Relaxed crystal structures

MnGaAl3 (Imma), relaxed in r2SCAN:
{"group": "Imma", "cell": {"a": 4.938, "b": 9.762, "c": 6.536}, "sites": [["Mn", "4e", 0, 0.25, 0.9209], ["Ga", "4a", 0, 0, 0], ["Al", "4c", 0.25, 0.25, 0.25], ["Al", "8h", 0, 0.1181, 0.5946]]}
